Relaxed structures: Im-3m Li(100) on Fm-3m HfC(100)

8 cells of Li(100) on 9 of HfC(100), with [011] along [011]; the film is strained by +0.0% and +0.0% in the plane and +0.1% along its normal. The learned potential PET-MAD placed the film on the substrate, for up to three pairs of terminations. DFT then relaxed up to 6 Å on each side of the interface, with the rest of the substrate held and the rest of the film rigid, and the same atoms of each slab alone.

The interface (C45Hf45Li56), relaxed in r2SCAN+rVV10:
146
Lattice="9.826 0 0 0 9.826 0 0 0 35.84" pbc="T T F"
C 1.636 1.635 6.993
C 4.912 1.635 6.993
C 8.187 1.635 6.993
C 1.636 4.91 6.993
C 4.912 4.91 6.993
C 8.187 4.91 6.993
C 1.636 8.185 6.993
C 4.912 8.185 6.993
C 8.187 8.185 6.993
Hf -0.001 0 7.074
Hf 3.275 0 7.074
Hf 6.55 0 7.074
Hf -0.001 3.275 7.074
Hf 3.275 3.275 7.074
Hf 6.55 3.275 7.074
Hf -0.001 6.551 7.074
Hf 3.275 6.551 7.074
Hf 6.55 6.551 7.074
Hf 1.638 1.639 9.332
Hf 4.913 1.639 9.332
Hf 8.189 1.639 9.332
C 3.273 3.273 9.277
C 6.549 3.273 9.277
C 9.824 3.273 9.277
Hf 1.638 4.914 9.332
Hf 4.913 4.914 9.332
Hf 8.189 4.914 9.332
C 3.273 6.548 9.277
C 6.549 6.548 9.277
C 9.824 6.548 9.277
Hf 1.638 8.189 9.332
Hf 4.913 8.189 9.332
Hf 8.189 8.189 9.332
C 3.273 9.824 9.277
C 6.549 9.824 9.277
C 9.824 9.824 9.277
Hf 0 0 11.609
Hf 3.275 0 11.609
Hf 6.551 0 11.609
C 1.638 1.638 11.609
C 4.913 1.638 11.609
C 8.188 1.638 11.609
Hf 0 3.275 11.609
Hf 3.275 3.275 11.609
Hf 6.551 3.275 11.609
C 1.638 4.913 11.609
C 4.913 4.913 11.609
C 8.188 4.913 11.609
Hf 0 6.551 11.609
Hf 3.275 6.551 11.609
Hf 6.551 6.551 11.609
C 1.638 8.188 11.609
C 4.913 8.188 11.609
C 8.188 8.188 11.609
C -0.001 -0.001 13.945
Hf 1.636 1.637 13.892
Hf 4.916 1.636 13.898
Hf 8.186 1.637 13.899
C 3.276 3.276 13.939
C 9.823 3.275 13.943
Hf 1.636 4.916 13.898
Hf 4.916 4.916 13.902
Hf 8.186 4.915 13.905
Hf 1.637 8.186 13.899
Hf 4.915 8.186 13.905
Hf 8.187 8.187 13.906
C 3.275 9.823 13.943
C 6.551 0 13.953
C 6.552 3.275 13.95
C 0 6.551 13.953
C 3.275 6.552 13.95
C 6.551 6.551 13.958
Hf 0.004 0.004 16.146
Hf 3.272 0.003 16.142
Hf 0.003 3.272 16.143
Hf 3.272 3.273 16.134
Hf 6.549 0.002 16.169
C 1.64 1.639 16.232
C 4.907 1.638 16.246
Hf 6.549 3.272 16.162
C 1.638 4.907 16.247
C 4.909 4.909 16.249
Hf 0.002 6.55 16.169
Hf 3.272 6.55 16.162
Hf 6.551 6.551 16.183
C 8.192 1.637 16.277
C 8.191 4.908 16.263
C 1.637 8.192 16.276
C 4.908 8.191 16.263
C 8.193 8.193 16.252
Li 1.624 1.625 18.273
Li 4.887 1.634 18.306
Li 1.633 4.885 18.309
Li 4.857 4.86 18.305
Li 8.281 8.286 18.301
Li 8.245 1.672 18.423
Li 8.223 4.772 18.35
Li 1.674 8.247 18.419
Li 4.774 8.223 18.35
Li 6.606 6.6 19.925
Li 9.619 6.522 20.149
Li 3.266 6.186 20.249
Li 6.51 9.621 20.155
Li 6.169 3.274 20.251
Li 3.265 0.898 20.507
Li 0.865 3.26 20.508
Li 0.213 0.193 20.777
Li 3.573 3.595 21.737
Li 8.338 3.825 21.889
Li 3.78 8.364 21.89
Li 8.176 8.188 22.076
Li 5.773 5.804 22.24
Li 5.902 1.201 22.295
Li 1.184 5.922 22.293
Li 3.481 1.049 23.832
Li 8.394 1.049 23.832
Li 1.025 3.505 23.832
Li 5.938 3.505 23.832
Li 3.481 5.962 23.832
Li 8.394 5.962 23.832
Li 1.025 8.418 23.832
Li 5.938 8.418 23.832
Li 1.022 1.051 25.518
Li 5.935 1.051 25.518
Li 3.479 3.508 25.518
Li 8.392 3.508 25.518
Li 1.022 5.964 25.518
Li 5.935 5.964 25.518
Li 3.479 8.421 25.518
Li 8.392 8.421 25.518
Li 3.478 1.056 27.195
Li 8.391 1.056 27.195
Li 1.021 3.513 27.195
Li 5.934 3.513 27.195
Li 3.478 5.969 27.195
Li 8.391 5.969 27.195
Li 1.021 8.426 27.195
Li 5.934 8.426 27.195
Li 1.018 1.058 29.047
Li 5.931 1.058 29.047
Li 3.474 3.515 29.047
Li 8.387 3.515 29.047
Li 1.018 5.971 29.047
Li 5.931 5.971 29.047
Li 3.474 8.428 29.047
Li 8.387 8.428 29.047

The strained slab of Im-3m Li(100) alone (Li56), relaxed in r2SCAN+rVV10:
56
Lattice="9.826 0 0 0 9.826 0 0 0 24" pbc="T T F"
Li 1.025 1.051 6.598
Li 5.938 1.051 6.598
Li 3.482 3.507 6.598
Li 8.395 3.507 6.598
Li 1.025 5.964 6.598
Li 5.938 5.964 6.598
Li 3.482 8.42 6.598
Li 8.395 8.42 6.598
Li 3.483 1.049 8.47
Li 8.396 1.049 8.47
Li 1.026 3.506 8.47
Li 5.939 3.506 8.47
Li 3.483 5.962 8.47
Li 8.396 5.962 8.47
Li 1.026 8.419 8.47
Li 5.939 8.419 8.47
Li 1.027 1.048 10.222
Li 5.94 1.048 10.222
Li 3.484 3.504 10.222
Li 8.397 3.504 10.222
Li 1.027 5.96 10.222
Li 5.94 5.96 10.222
Li 3.484 8.417 10.222
Li 8.397 8.417 10.222
Li 3.485 1.046 12.001
Li 8.398 1.046 12.001
Li 1.028 3.503 12.001
Li 5.941 3.503 12.001
Li 3.485 5.959 12.001
Li 8.398 5.959 12.001
Li 1.028 8.416 12.001
Li 5.941 8.416 12.001
Li 1.026 1.048 13.687
Li 5.938 1.048 13.687
Li 3.482 3.505 13.687
Li 8.395 3.505 13.687
Li 1.026 5.962 13.687
Li 5.938 5.962 13.687
Li 3.482 8.418 13.687
Li 8.395 8.418 13.687
Li 3.481 1.054 15.364
Li 8.394 1.054 15.364
Li 1.024 3.51 15.364
Li 5.937 3.51 15.364
Li 3.481 5.966 15.364
Li 8.394 5.966 15.364
Li 1.024 8.423 15.364
Li 5.937 8.423 15.364
Li 1.021 1.056 17.216
Li 5.934 1.056 17.216
Li 3.478 3.512 17.216
Li 8.39 3.512 17.216
Li 1.021 5.968 17.216
Li 5.934 5.968 17.216
Li 3.478 8.425 17.216
Li 8.39 8.425 17.216
